Relaxed structures from a DFT study of an O vacancy near the interface of amorphous HfO2 on amorphous Al2O3

They can include metastable forms and reference structures, such as a clean host or a free molecule. Learned potentials proposed many of the starting structures, and made any amorphous part.

A periodic cell (Al52Hf40O157, charge +1, net moment 1 μB), relaxed in HSE06:
249
Lattice="11 0 0 0 11 0 0 0 23.3476" pbc="T T T"
O 0.742 4.529 0.131
Hf 0.041 6.558 0.237
Hf 1.169 9.489 0.307
O 2.388 0.16 0.433
Hf 4.659 2.558 0.512
O 9.67 3.075 0.503
O 3.786 5.418 0.478
O 7.122 7.252 0.657
Hf 8.182 1.828 0.813
Hf 4.523 10.057 0.804
O 1.755 7.588 1.131
O 10.078 8.254 1.147
Hf 8.07 8.954 1.077
O 4.442 7.824 1.271
O 8.64 0 1.506
O 7.477 4.97 1.586
O 6.325 9.945 1.614
O 4.415 1.075 1.679
O 1.015 1.939 1.663
Hf 5.38 5.92 1.853
O 5.068 3.811 2.033
O 10.199 5.656 2.006
Hf 0.097 3.78 2.141
O 0.947 9.832 2.345
O 3.491 9.946 2.494
O 7.042 1.778 2.615
Hf 2.374 0.698 2.694
O 1.65 4.428 3.044
Hf 2.915 8.043 2.998
Hf 10.696 8.314 3.145
O 8.403 9.028 3.136
Hf 8.446 5.271 3.316
O 3.913 6.318 3.291
Hf 7.416 10.915 3.361
O 9.565 3.498 3.518
O 6.615 6.474 3.488
O 1.226 7.187 3.681
Hf 5.385 2.716 3.771
O 3.594 1.789 4.001
O 9.424 6.969 4.176
O 1.322 0.861 4.413
O 7.133 3.985 4.363
O 8.985 0.577 4.478
O 4.526 4.284 4.649
Hf 2.601 5.219 4.596
Hf 7.463 7.952 4.732
O 6.348 9.764 4.661
O 3.241 8.65 4.847
O 10.774 9.167 4.943
Hf 8.448 2.524 5.074
O 6.507 1.584 5.185
Hf 10.811 0.111 5.467
O 1.948 3.537 5.548
Hf 5.708 5.606 5.695
O 7.74 6.089 5.789
O 5.763 7.629 5.855
O 1.298 6.062 6.037
Hf 4.634 9.315 5.998
O 4.204 0.303 6.072
Hf 2.655 1.646 6.061
O 10.045 5.085 6.139
Hf 10.488 7.183 6.097
O 10.314 2.088 6.17
O 8.589 8.635 6.206
O 3.791 5.965 6.428
O 1.435 0.029 6.803
O 8.13 3.171 6.931
O 4.378 2.82 7.01
Hf 0.651 4.12 6.999
Hf 5.671 1.24 7.224
O 0.889 8.22 7.298
O 9.925 10.634 7.387
O 6.269 5.014 7.542
Hf 8.426 5.11 7.5
O 7.749 0.82 7.554
Hf 7.944 9.839 7.597
Hf 2.512 6.979 7.657
O 5.901 10.11 7.658
O 1.639 2.413 7.8
O 3.684 8.713 7.804
O 9.57 6.934 7.867
Hf 9.455 1.802 8.095
O 10.098 3.804 8.426
O 1.538 5.304 8.376
Hf 0.657 9.953 8.357
O 3.904 0.77 8.675
Hf 4.902 4.016 8.671
O 6.021 2.346 8.96
O 4.149 5.882 9.337
O 0.018 0.812 9.364
O 8.396 9.235 9.385
Hf 4.292 9.898 9.415
O 8.392 5.47 9.547
Hf 2.242 1.643 9.601
O 3.188 3.501 9.678
O 2.14 10.332 9.737
O 2.196 7.295 9.877
Hf 9.429 7.329 9.879
O 10.991 8.694 9.904
O 8.904 2.172 10.003
O 5.802 8.44 10.017
Hf 2.204 5.234 10.276
O 5.855 10.918 10.433
Hf 9.598 4.053 10.537
O 0.791 3.818 10.577
O 5.617 3.959 10.819
Hf 5.61 1.862 10.899
Hf 4.578 7.112 10.892
O 10.513 6.052 11.028
Hf 7.257 9.593 11.084
O 3.72 1.492 11.243
O 3.63 8.915 11.213
Hf 10.209 0.846 11.303
Hf 1.518 8.868 11.332
O 8.378 7.856 11.508
O 1.298 1.453 11.57
O 8.255 0.264 11.772
O 3.202 5.96 11.999
O 6.16 6.461 12.047
O 10.183 2.696 12.124
O 8.252 4.411 12.067
Al 6.522 4.713 12.086
O 0.004 10.111 12.103
Al 0.885 3.175 12.232
Al 2.745 1.2 12.725
O 6.483 2.059 12.716
Al 10.742 6.259 12.783
O 1.11 7.439 12.824
Al 7.497 7.302 12.99
O 6.836 9.063 13.009
O 0.644 4.767 13.121
O 2.134 10.462 13.236
Al 8.127 1.301 13.341
O 2.237 2.89 13.376
O 4.27 0.622 13.622
O 9.065 6.31 13.582
Al 2.721 6.601 13.619
O 9.833 0.717 13.679
O 6.575 4.543 13.879
Al 0.341 10.652 13.879
Al 8.368 4.513 13.991
O 3.541 8.178 13.996
Al 5.638 1.516 14.198
O 8.631 2.779 14.308
Al 3.589 10.011 14.257
O 7.021 0.436 14.537
O 4.37 5.824 14.48
Al 1.507 4.087 14.684
Al 6.822 9.667 14.676
O 6.742 7.286 14.755
O 0.857 1.182 14.906
Al 10.22 2.094 14.919
Al 4.878 7.49 15.017
Al 5.372 4.564 15.146
O 1.948 5.835 15.072
O 10.81 9.614 15.212
O 5.162 9.476 15.305
O 5.23 2.732 15.441
O 10.821 3.793 15.358
O 8.211 9.151 15.643
O 8.412 5.178 15.822
O 3.117 10.855 15.769
Al 8.189 7.279 15.912
Al 2.194 1.357 16.026
O 2.402 3.198 15.986
O 9.962 7.054 16.227
O 9.641 1.189 16.33
Al 10.243 5.174 16.444
Al 9.305 10.395 16.363
Al 0.037 8.431 16.501
O 4.255 7.278 16.675
Al 2.307 6.253 16.804
O 5.836 4.863 16.892
Al 4.318 10.294 17.003
Al 5.529 2.345 17.209
O 1.604 7.902 17.153
O 0.747 5.472 17.342
O 7.255 2.844 17.402
Al 7.617 4.673 17.357
O 5.37 0.653 17.493
O 7.317 7.153 17.499
Al 8.526 1.645 17.578
O 10.338 9.674 17.633
O 8.008 10.973 17.63
O 2.513 1.549 17.735
Al 2.538 3.384 17.772
Al 5.564 7.578 17.809
O 3.189 5.145 17.916
O 9.601 4.408 17.974
O 5.44 9.285 17.999
O 2.915 10.069 18.18
O 4.417 3.133 18.437
Al 4.896 4.939 18.46
Al 6.716 10.345 18.623
Al 2.086 8.652 18.677
O 1.181 3.507 18.953
Al 0.184 4.994 19.008
O 9.139 2.06 19.148
O 7.605 5.139 19.101
Al 2.662 0.5 19.221
O 5.297 6.535 19.183
Al 10.672 10.366 19.226
Al 7.925 7.035 19.299
O 0.84 0.628 19.526
O 7.438 8.929 19.524
Al 8.816 3.855 19.599
O 9.621 7.043 19.569
O 0.68 9.003 19.691
O 1.064 6.271 19.937
O 3.052 7.919 19.926
O 6.657 0.465 20.108
Al 0.99 2.279 20.198
O 2.745 1.955 20.301
O 5.354 4.388 20.308
Al 3.953 3.193 20.402
O 9.43 10.775 20.383
Al 8.257 1.27 20.526
O 10.269 4.25 20.545
Al 10.968 7.583 20.459
O 3.803 10.621 20.498
Al 2.656 6.317 20.732
O 7.846 3.035 20.875
Al 5.709 6.07 20.991
O 7.185 7.045 21.037
O 2.966 4.545 21.076
Al 3.96 8.886 21.146
Al 5.242 0.359 21.237
Al 7.167 8.79 21.243
O 5.025 2.215 21.501
Al 6.392 3.47 21.647
O 4.332 7.001 21.699
O 5.606 9.508 21.795
O 0.46 2.414 21.896
Al 9.526 10.626 22.125
O 0.075 8.099 22.173
O 8.448 0.997 22.312
Al 10.365 3.879 22.345
O 6.406 5.079 22.416
O 1.941 6.351 22.392
O 8.374 9.311 22.431
O 9.433 5.55 22.721
O 3.081 8.963 22.748
Al 2.479 4.594 22.854
O 0.042 10.954 22.892
O 2.787 2.842 23.201
Al 1.334 1.562 23.26
O 6.596 2.659 23.294
Al 7.778 5.733 23.338
Al 3.309 7.147 23.338

A periodic cell (Al52Hf40O157), relaxed in HSE06:
249
Lattice="11 0 0 0 11 0 0 0 23.3476" pbc="T T T"
Al 3.317 7.157 0.006
O 0.753 4.524 0.14
Hf 0.053 6.562 0.233
Hf 1.193 9.509 0.332
Hf 4.68 2.3 0.377
O 2.397 0.192 0.463
O 9.679 3.083 0.506
O 3.755 5.438 0.503
O 7.187 7.274 0.621
Hf 8.187 1.838 0.81
Hf 4.567 10.091 0.81
O 10.094 8.251 1.148
Hf 8.101 8.959 1.069
O 1.749 7.604 1.152
O 4.456 7.781 1.292
O 8.649 0.004 1.498
O 7.47 4.97 1.578
O 1.004 1.943 1.671
O 6.346 9.918 1.662
Hf 5.345 5.809 1.837
O 4.431 1.053 1.854
O 5.048 3.728 1.95
O 10.193 5.653 2.004
Hf 0.087 3.777 2.141
O 0.895 9.875 2.347
O 3.438 9.909 2.466
O 7.08 1.772 2.626
Hf 2.369 0.684 2.699
Hf 2.955 8.002 2.988
O 1.639 4.422 3.051
Hf 10.715 8.312 3.142
O 8.428 9.024 3.142
Hf 8.437 5.267 3.312
O 3.928 6.266 3.31
Hf 7.413 10.894 3.346
O 9.551 3.491 3.519
O 6.611 6.456 3.485
Hf 5.327 2.659 3.667
O 1.244 7.187 3.687
O 3.537 1.782 4.059
O 9.438 6.963 4.175
O 7.103 3.969 4.334
O 1.298 0.845 4.421
O 8.976 0.56 4.481
O 4.519 4.229 4.616
Hf 2.606 5.187 4.595
Hf 7.471 7.933 4.717
O 6.359 9.747 4.674
O 3.275 8.621 4.843
Hf 8.405 2.507 5.045
O 10.781 9.148 4.959
O 6.475 1.569 5.166
Hf 10.792 0.101 5.461
O 1.93 3.521 5.557
Hf 5.721 5.566 5.63
O 7.756 6.051 5.75
O 5.776 7.595 5.852
O 1.317 6.054 6.041
Hf 4.657 9.289 5.994
O 4.192 0.275 6.087
Hf 2.641 1.625 6.051
O 10.061 5.087 6.142
Hf 10.508 7.18 6.091
O 10.302 2.074 6.167
O 8.582 8.615 6.207
O 3.808 5.915 6.424
O 1.425 0.018 6.808
O 8.127 3.167 6.907
O 4.359 2.809 7.006
Hf 0.651 4.116 7.004
Hf 5.667 1.238 7.189
O 0.91 8.203 7.308
O 9.918 10.62 7.392
O 7.745 0.815 7.525
O 6.274 5 7.504
Hf 8.427 5.104 7.48
Hf 2.542 6.954 7.647
Hf 7.941 9.831 7.585
O 5.901 10.109 7.667
O 1.623 2.408 7.812
O 3.698 8.693 7.807
O 9.573 6.932 7.86
Hf 9.447 1.795 8.076
Hf 0.656 9.94 8.349
O 10.088 3.798 8.42
O 1.53 5.309 8.386
Hf 4.898 4.018 8.627
O 3.899 0.774 8.688
O 6.017 2.351 8.935
O 4.142 5.884 9.31
O 0.01 0.802 9.363
O 8.392 9.232 9.379
Hf 4.292 9.902 9.406
O 8.384 5.467 9.533
Hf 2.236 1.642 9.599
O 3.193 3.499 9.673
O 2.135 10.324 9.732
O 2.223 7.29 9.902
Hf 9.423 7.324 9.869
O 10.993 8.678 9.907
O 8.894 2.168 9.991
O 5.796 8.441 10.016
Hf 2.21 5.222 10.277
O 5.851 10.924 10.435
Hf 9.588 4.048 10.523
O 0.789 3.817 10.578
O 5.617 3.969 10.8
Hf 5.597 1.876 10.876
Hf 4.554 7.119 10.875
O 10.503 6.047 11.023
Hf 7.253 9.595 11.076
O 3.631 8.929 11.218
Hf 10.207 0.842 11.293
O 3.714 1.502 11.252
Hf 1.517 8.867 11.33
O 8.369 7.855 11.5
O 1.291 1.453 11.573
O 8.258 0.261 11.769
O 3.207 5.949 12.005
O 6.145 6.471 12.036
O 10.169 2.695 12.11
O 8.245 4.418 12.054
Al 6.516 4.725 12.068
O 0.002 10.111 12.105
Al 0.87 3.175 12.233
Al 2.74 1.206 12.73
O 6.477 2.064 12.696
Al 10.738 6.258 12.776
O 1.111 7.433 12.819
Al 7.486 7.308 12.982
O 6.838 9.073 13.004
O 0.627 4.763 13.125
O 2.128 10.476 13.247
Al 8.127 1.314 13.326
O 2.22 2.89 13.381
O 4.261 0.638 13.635
O 9.062 6.315 13.572
Al 2.73 6.602 13.624
O 9.832 0.728 13.679
O 6.571 4.561 13.864
Al 0.334 10.659 13.885
Al 8.364 4.525 13.979
O 3.531 8.19 14.001
Al 5.635 1.536 14.188
O 8.628 2.792 14.298
Al 3.583 10.023 14.267
O 7.019 0.455 14.526
O 4.369 5.847 14.482
Al 1.499 4.085 14.69
O 6.743 7.293 14.748
Al 6.821 9.688 14.668
O 0.844 1.185 14.931
Al 10.209 2.098 14.93
Al 4.879 7.514 15.02
Al 5.377 4.589 15.14
O 1.945 5.834 15.074
O 10.806 9.617 15.213
O 5.165 9.492 15.295
O 5.228 2.763 15.421
O 10.816 3.795 15.366
O 8.204 9.167 15.639
O 8.41 5.188 15.813
O 3.104 10.851 15.782
Al 8.188 7.292 15.906
Al 2.186 1.357 16.047
O 2.396 3.2 15.995
O 9.96 7.067 16.221
O 9.608 1.194 16.332
Al 10.234 5.18 16.446
Al 9.283 10.403 16.383
Al 0.034 8.445 16.507
O 4.278 7.313 16.679
Al 2.283 6.259 16.808
O 5.837 4.881 16.885
Al 4.324 10.32 17.017
Al 5.513 2.38 17.196
O 1.605 7.916 17.156
Al 7.618 4.675 17.349
O 0.73 5.488 17.348
O 7.244 2.856 17.388
O 5.343 0.698 17.467
O 7.329 7.176 17.493
Al 8.499 1.649 17.588
O 10.336 9.692 17.636
O 7.985 10.977 17.654
O 2.517 1.553 17.752
Al 2.546 3.39 17.782
Al 5.584 7.619 17.81
O 3.186 5.169 17.907
O 9.593 4.401 17.965
O 5.461 9.325 18.008
O 2.931 10.077 18.199
O 4.411 3.168 18.428
Al 4.898 4.98 18.459
Al 2.096 8.66 18.687
Al 6.729 10.347 18.699
O 1.181 3.521 18.954
Al 0.176 5.007 19.02
O 7.607 5.149 19.084
O 9.113 2.067 19.152
O 5.309 6.579 19.177
Al 10.686 10.383 19.232
Al 2.702 0.505 19.257
Al 7.938 7.034 19.295
O 0.864 0.632 19.545
O 9.643 7.015 19.544
O 7.465 8.919 19.538
Al 8.808 3.861 19.599
O 0.675 9.004 19.682
O 1.074 6.272 19.946
O 3.048 7.93 19.943
O 6.646 0.447 20.185
Al 1.011 2.289 20.203
O 2.764 1.98 20.3
O 5.35 4.439 20.284
Al 3.963 3.229 20.398
O 9.435 10.789 20.374
Al 8.236 1.284 20.543
O 10.265 4.252 20.541
Al 10.971 7.582 20.457
O 3.83 10.631 20.533
Al 2.658 6.327 20.762
O 7.829 3.059 20.873
Al 5.71 6.099 20.991
O 7.215 7.03 21.029
O 2.96 4.553 21.093
Al 3.966 8.895 21.162
Al 7.181 8.772 21.261
Al 5.239 0.35 21.433
O 5.03 2.296 21.493
Al 6.388 3.513 21.663
O 4.313 6.985 21.703
O 5.613 9.414 21.807
O 0.471 2.426 21.896
Al 9.549 10.642 22.114
O 0.07 8.095 22.167
O 8.5 1.03 22.311
Al 10.373 3.884 22.347
O 6.395 5.116 22.424
O 1.936 6.357 22.414
O 8.395 9.334 22.423
O 9.446 5.543 22.716
O 3.089 8.97 22.769
Al 2.498 4.578 22.879
O 0.073 10.956 22.872
O 2.806 2.822 23.205
Al 1.339 1.577 23.269
O 6.621 2.698 23.296
Al 7.79 5.741 23.334

A periodic cell (Al104Hf80O316), relaxed in HSE06:
500
Lattice="11 11 0 -11 11 0 0 0 23.3476" pbc="T T T"
Al 3.315 7.171 0.016
Al 3.315 18.171 0.016
O 0.761 4.525 0.15
Hf 0.05 6.561 0.244
O 0.762 15.525 0.15
Hf 0.05 17.561 0.244
Hf 1.196 9.518 0.338
Hf 1.196 20.518 0.338
Hf -6.299 13.294 0.433
Hf 4.701 13.294 0.433
O -1.322 3.075 0.508
O 3.764 5.462 0.524
O -8.588 11.186 0.521
O 2.412 11.186 0.521
O -1.322 14.075 0.508
O 3.764 16.462 0.524
O -3.858 7.269 0.601
O 7.142 7.269 0.601
Hf -2.827 12.842 0.796
Hf 8.173 12.842 0.796
Hf -6.478 9.998 0.968
Hf 4.522 9.998 0.968
O -0.943 8.232 1.15
Hf -2.927 8.949 1.077
Hf 8.073 8.949 1.077
O -0.943 19.232 1.15
O 1.746 7.622 1.156
O 1.747 18.622 1.156
O -6.574 7.827 1.329
O 4.426 7.827 1.329
O -2.405 10.987 1.467
O 8.595 10.987 1.467
O -3.537 4.986 1.582
O -3.537 15.986 1.582
O 1.003 1.955 1.681
O 1.003 12.955 1.681
O -4.678 9.829 1.793
O 6.322 9.829 1.793
Hf -5.653 5.812 1.859
Hf 5.347 5.812 1.859
O -0.821 5.639 2.006
O -6.599 12.141 1.995
O 4.401 12.141 1.995
O -5.942 14.751 1.957
O 5.058 14.751 1.957
O -0.821 16.639 2.006
Hf 0.077 3.783 2.153
Hf 0.077 14.783 2.153
O 0.864 9.883 2.338
O 0.864 20.883 2.338
O -7.586 9.931 2.623
O 3.414 9.931 2.623
O -3.945 12.758 2.604
O 7.055 12.757 2.604
Hf -8.649 11.729 2.75
Hf 2.351 11.729 2.75
O 1.628 4.424 3.073
Hf 2.895 7.994 3.059
Hf -0.345 8.365 3.148
O 1.628 15.424 3.073
Hf 2.895 18.994 3.059
Hf -0.345 19.365 3.148
O -2.555 9.036 3.159
O 8.445 9.036 3.159
Hf -2.569 5.266 3.32
O 3.894 6.27 3.316
Hf -2.569 16.267 3.32
O 3.894 17.27 3.316
Hf -3.605 10.894 3.365
Hf 7.396 10.894 3.365
O -1.457 3.49 3.529
O -4.401 6.461 3.492
O -1.457 14.49 3.529
O -4.401 17.461 3.492
O 1.169 7.217 3.695
Hf -5.701 13.631 3.665
Hf 5.299 13.631 3.665
O 1.169 18.217 3.695
O -7.509 12.824 4.134
O 3.491 12.824 4.134
O -1.581 6.965 4.178
O -1.581 17.965 4.178
O -3.906 3.964 4.332
O -3.906 14.964 4.332
O -9.729 11.855 4.446
O 1.271 11.856 4.446
O -2.028 11.569 4.478
O 8.972 11.569 4.478
Hf 2.618 5.149 4.621
O -6.478 15.229 4.613
O 4.522 15.229 4.613
Hf 2.618 16.149 4.621
Hf -3.533 7.929 4.732
Hf 7.467 7.929 4.732
O -4.635 9.746 4.716
O 6.365 9.746 4.716
O -7.76 8.536 4.932
O 3.24 8.536 4.932
O -0.239 9.165 4.981
O -0.239 20.165 4.981
O -4.538 12.559 5.149
O 6.462 12.559 5.149
Hf -2.606 13.512 5.052
Hf 8.394 13.512 5.052
Hf -0.227 11.114 5.487
Hf 10.773 11.114 5.487
O 1.912 3.511 5.583
Hf -5.276 5.553 5.645
O 1.912 14.511 5.583
Hf -5.277 16.553 5.645
O -3.248 6.042 5.75
O -3.248 17.042 5.75
O -5.23 7.583 5.865
O 5.77 7.583 5.865
O 1.331 6.055 6.045
Hf -6.349 9.278 6.017
Hf 4.651 9.278 6.017
O 1.331 17.055 6.045
O -0.935 5.092 6.141
Hf -0.473 7.183 6.085
O -6.817 11.26 6.088
O 4.182 11.26 6.088
Hf -8.366 12.624 6.097
Hf 2.634 12.624 6.097
O -0.935 16.092 6.141
Hf -0.473 18.183 6.085
O -0.714 2.079 6.183
O -2.425 8.607 6.223
O 8.575 8.607 6.223
O -0.714 13.079 6.183
O 3.816 5.873 6.459
O 3.816 16.873 6.459
O -9.588 11.021 6.83
O 1.412 11.021 6.83
O -2.886 3.174 6.91
O -2.886 14.174 6.91
Hf 0.643 4.127 7.024
O -6.651 13.806 7.004
O 4.349 13.806 7.004
Hf 0.643 15.127 7.024
Hf -5.346 12.233 7.193
Hf 5.654 12.233 7.193
O 0.915 8.207 7.316
O 0.915 19.207 7.316
O -1.097 10.624 7.41
O 9.903 10.624 7.41
O -4.72 5.001 7.519
Hf -2.569 5.111 7.486
O -3.268 11.819 7.513
O 7.732 11.819 7.513
O -4.72 16.001 7.519
Hf -2.569 16.111 7.486
Hf -3.07 9.832 7.587
Hf 7.93 9.832 7.587
Hf 2.551 6.956 7.653
O -5.111 10.111 7.679
O 5.889 10.111 7.679
Hf 2.551 17.956 7.653
O 1.605 2.421 7.837
O -7.295 8.691 7.831
O 3.705 8.691 7.831
O 1.605 13.421 7.837
O -1.412 6.931 7.859
O -1.412 17.931 7.859
Hf -1.571 1.799 8.086
Hf -1.571 12.799 8.086
O -0.926 3.804 8.424
O 1.515 5.329 8.4
Hf 0.645 9.938 8.366
O -0.926 14.804 8.424
O 1.515 16.329 8.4
Hf 0.645 20.938 8.366
Hf -6.113 15.025 8.626
Hf 4.887 15.025 8.626
O -7.123 11.781 8.675
O 3.877 11.781 8.675
O -4.998 13.351 8.931
O 6.002 13.351 8.931
O 4.132 5.888 9.312
O 4.132 16.888 9.312
O -0.003 0.807 9.373
O -2.612 9.234 9.377
O 8.388 9.234 9.377
Hf -6.716 9.917 9.419
Hf 4.285 9.917 9.419
O -0.003 11.807 9.373
O -2.616 5.479 9.536
O -2.616 16.479 9.536
Hf -8.779 12.649 9.615
Hf 2.221 12.649 9.615
O 3.19 3.505 9.683
O -8.873 10.334 9.742
O 2.127 10.334 9.742
O 3.19 14.505 9.683
Hf -1.575 7.329 9.869
O 2.236 7.302 9.919
O -0.006 8.678 9.918
Hf -1.575 18.329 9.869
O 2.236 18.302 9.919
O -0.006 19.678 9.918
O -2.12 2.178 9.998
O -5.211 8.453 10.018
O 5.789 8.453 10.018
O -2.12 13.178 9.998
Hf 2.204 5.229 10.288
Hf 2.204 16.229 10.288
O -5.15 10.937 10.428
O 5.85 10.937 10.428
Hf -1.413 4.056 10.526
Hf -1.412 15.056 10.526
O 0.789 3.81 10.571
O 0.789 14.81 10.571
O -5.381 14.977 10.791
O 5.619 14.977 10.791
Hf -6.459 7.132 10.872
Hf 4.541 7.132 10.872
Hf -5.407 12.887 10.878
Hf 5.593 12.887 10.878
O -0.49 6.049 11.02
O -0.491 17.049 11.02
Hf -3.754 9.6 11.074
Hf 7.246 9.6 11.074
O -7.367 8.947 11.229
O 3.633 8.947 11.229
Hf -0.805 0.849 11.3
Hf 1.52 8.881 11.348
Hf -0.805 11.849 11.3
O -7.289 12.494 11.253
O 3.71 12.494 11.253
Hf 1.52 19.881 11.348
O -2.631 7.864 11.498
O -2.631 18.864 11.498
O 1.284 1.455 11.584
O 1.284 12.455 11.584
O -2.752 11.269 11.766
O 8.248 11.269 11.766
O -2.756 4.428 12.047
O 3.208 5.952 12.01
O -4.859 6.485 12.024
O 6.141 6.485 12.024
O -2.756 15.428 12.047
O 3.209 16.953 12.01
O -0.833 2.705 12.114
Al -4.485 4.742 12.056
O -0.011 10.116 12.104
O -0.833 13.705 12.114
Al -4.485 15.742 12.056
O -0.011 21.116 12.104
Al 0.87 3.181 12.232
Al 0.87 14.181 12.232
Al -8.265 12.211 12.734
Al 2.735 12.211 12.734
O -4.535 13.069 12.698
O 6.465 13.069 12.698
Al -0.259 6.266 12.775
O 1.111 7.442 12.826
Al -0.259 17.266 12.775
O 1.111 18.442 12.826
Al -3.519 7.316 12.977
O -4.168 9.081 13.001
O 6.832 9.081 13.001
Al -3.519 18.316 12.977
O 0.634 4.771 13.116
O 0.634 15.771 13.116
O -8.874 10.464 13.223
O 2.125 10.464 13.223
Al -2.884 12.321 13.326
Al 8.116 12.321 13.326
O 2.23 2.905 13.368
O 2.23 13.905 13.368
O -1.937 6.324 13.566
Al 2.735 6.606 13.63
O -1.937 17.324 13.566
Al 2.735 17.606 13.63
O -6.757 11.646 13.653
O 4.243 11.646 13.653
O -1.176 11.731 13.673
O 9.824 11.731 13.673
O -4.425 4.586 13.849
O -4.425 15.586 13.849
Al -10.665 10.666 13.873
Al 0.335 10.666 13.873
Al -2.637 4.533 13.967
O -7.471 8.196 14.001
O 3.529 8.196 14.001
Al -2.637 15.533 13.967
Al -5.375 12.541 14.196
Al 5.625 12.541 14.196
O -2.375 2.799 14.289
Al -7.428 10.021 14.266
Al 3.572 10.021 14.266
O -2.375 13.799 14.289
O 4.366 5.867 14.483
O -3.984 11.462 14.521
O 7.016 11.462 14.521
O 4.366 16.867 14.483
Al 1.508 4.083 14.683
O -4.255 7.297 14.74
O 6.745 7.298 14.74
Al -4.175 9.696 14.666
Al 6.825 9.696 14.666
Al 1.508 15.083 14.683
O 0.855 1.193 14.894
Al -0.787 2.107 14.909
O 0.855 12.193 14.894
Al -0.787 13.107 14.909
Al -6.116 7.531 15.02
Al 4.884 7.531 15.02
O 1.943 5.832 15.074
Al -5.619 15.612 15.124
Al 5.381 15.612 15.124
O 1.943 16.832 15.074
O -0.188 9.628 15.209
O -0.188 20.628 15.209
O -0.179 3.799 15.35
O -5.832 9.497 15.291
O 5.168 9.497 15.291
O -0.179 14.799 15.35
O -5.778 13.803 15.386
O 5.223 13.803 15.386
O -2.782 9.166 15.618
O 8.218 9.166 15.618
O -2.586 5.191 15.795
O -7.934 10.812 15.781
O 3.066 10.812 15.781
O -2.586 16.191 15.795
Al -2.8 7.288 15.883
Al -2.8 18.288 15.883
O 2.393 3.193 15.99
Al -8.816 12.344 16.039
Al 2.184 12.344 16.039
O 2.394 14.193 15.99
O -1.029 7.068 16.205
O -1.028 18.068 16.205
Al -1.684 10.405 16.346
Al 9.316 10.405 16.346
O -1.368 12.201 16.314
O 9.631 12.201 16.314
Al -0.767 5.173 16.435
Al -0.767 16.173 16.435
Al 0.044 8.446 16.501
Al 0.044 19.446 16.501
O -6.689 7.344 16.684
O 4.311 7.344 16.684
Al 2.257 6.25 16.81
Al 2.257 17.25 16.81
O -5.158 15.881 16.875
O 5.842 15.881 16.875
Al -6.659 10.312 17
Al 4.341 10.312 17
O 1.614 7.916 17.15
Al -5.498 13.406 17.156
Al 5.502 13.406 17.156
O 1.614 18.916 17.15
Al -3.375 4.66 17.33
O -5.703 11.734 17.328
O 5.297 11.734 17.328
Al -3.375 15.66 17.33
O 0.712 5.498 17.353
O -3.756 13.849 17.361
O 7.244 13.849 17.361
O 0.712 16.498 17.353
O -3.644 7.159 17.481
O -3.644 18.159 17.481
O -0.654 9.695 17.627
O -2.991 10.971 17.603
O 8.009 10.971 17.603
Al -2.496 12.648 17.557
Al 8.504 12.648 17.557
O -0.653 20.695 17.627
O -8.523 12.55 17.747
O 2.477 12.55 17.747
Al 2.531 3.387 17.781
Al -5.383 7.626 17.808
Al 5.617 7.626 17.808
Al 2.531 14.387 17.781
O -1.419 4.377 17.938
O 3.183 5.175 17.892
O -1.419 15.377 17.938
O 3.183 16.175 17.892
O -5.476 9.343 18.02
O 5.524 9.343 18.02
O -8.044 10.071 18.2
O 2.956 10.071 18.2
Al 4.893 4.987 18.443
O -6.599 14.172 18.408
O 4.401 14.172 18.408
Al 4.893 15.987 18.443
Al 2.112 8.659 18.682
Al -4.132 10.255 18.692
Al 6.868 10.255 18.692
Al 2.112 19.659 18.682
O 1.165 3.545 18.952
Al 0.15 5.046 19.032
O 1.165 14.545 18.952
Al 0.15 16.046 19.032
O -1.872 2.05 19.125
O -3.386 5.126 19.068
O -1.872 13.05 19.125
O -3.386 16.126 19.068
O -5.685 6.586 19.167
O 5.315 6.586 19.167
Al -0.307 10.379 19.229
Al -8.315 11.511 19.246
Al 2.685 11.511 19.246
Al -0.307 21.379 19.229
Al -2.991 6.971 19.264
Al -2.991 17.971 19.264
O -1.271 6.874 19.507
O -3.35 8.865 19.496
O 7.65 8.865 19.496
O -1.271 17.874 19.507
Al -2.184 3.837 19.579
O -10.142 11.634 19.558
O 0.858 11.634 19.558
Al -2.184 14.837 19.579
O 0.673 8.987 19.668
O 0.673 19.987 19.668
O 3.053 7.929 19.947
O 3.053 18.929 19.947
O 1.119 6.255 19.961
O 1.119 17.255 19.961
O -4.296 11.432 20.087
O 6.704 11.432 20.087
Al 1.005 2.308 20.2
Al 1.005 13.308 20.2
O -8.244 12.998 20.28
O 2.756 12.998 20.28
O -5.649 15.445 20.262
O 5.351 15.445 20.262
O -1.55 10.785 20.383
O 9.45 10.785 20.383
Al -7.023 14.223 20.384
Al 3.977 14.223 20.384
O -0.737 4.222 20.545
Al 0.005 7.555 20.453
O -7.217 10.653 20.532
O 3.784 10.653 20.532
Al -2.736 12.282 20.522
Al 8.264 12.282 20.522
O -0.737 15.222 20.545
Al 0.005 18.555 20.453
Al 2.692 6.32 20.78
O -3.168 14.04 20.848
O 7.832 14.04 20.848
Al 2.692 17.32 20.78
Al -5.274 6.099 20.973
Al 5.726 6.099 20.973
O -3.737 6.993 20.988
O -3.737 17.993 20.988
O 2.987 4.545 21.12
Al -7.017 8.899 21.138
Al 3.983 8.899 21.138
O 2.987 15.545 21.12
Al -3.75 8.729 21.203
Al 7.25 8.729 21.203
Al -5.715 11.317 21.247
Al 5.285 11.317 21.247
O -5.931 13.257 21.416
O 5.069 13.257 21.416
O -5.334 9.386 21.53
O 5.666 9.386 21.53
Al -4.613 14.5 21.634
Al 6.387 14.5 21.634
O -6.673 6.978 21.71
O 4.327 6.978 21.71
O 0.494 2.427 21.912
O 0.494 13.427 21.912
Al -1.458 10.637 22.128
Al 9.542 10.637 22.128
O 0.065 8.084 22.162
O 0.065 19.084 22.162
O -2.519 12.022 22.299
O 8.481 12.022 22.299
Al -0.618 3.879 22.354
O -4.596 5.108 22.394
O 1.946 6.361 22.427
O -2.613 9.323 22.427
O 8.387 9.323 22.427
Al -0.618 14.879 22.354
O -4.596 16.108 22.394
O 1.946 17.36 22.427
O -1.553 5.54 22.723
O -1.553 16.54 22.723
O -7.87 8.982 22.78
O 3.13 8.982 22.78
Al 2.514 4.582 22.895
O -10.927 10.955 22.882
O 0.073 10.955 22.882
Al 2.514 15.582 22.895
O -5.828 11.405 23.024
O 5.172 11.404 23.024
O -8.163 13.822 23.231
O 2.838 13.822 23.231
Al 1.361 1.583 23.288
Al -3.221 5.735 23.326
Al 1.361 12.583 23.288
O -4.375 13.736 23.292
O 6.625 13.736 23.292
Al -3.221 16.735 23.326
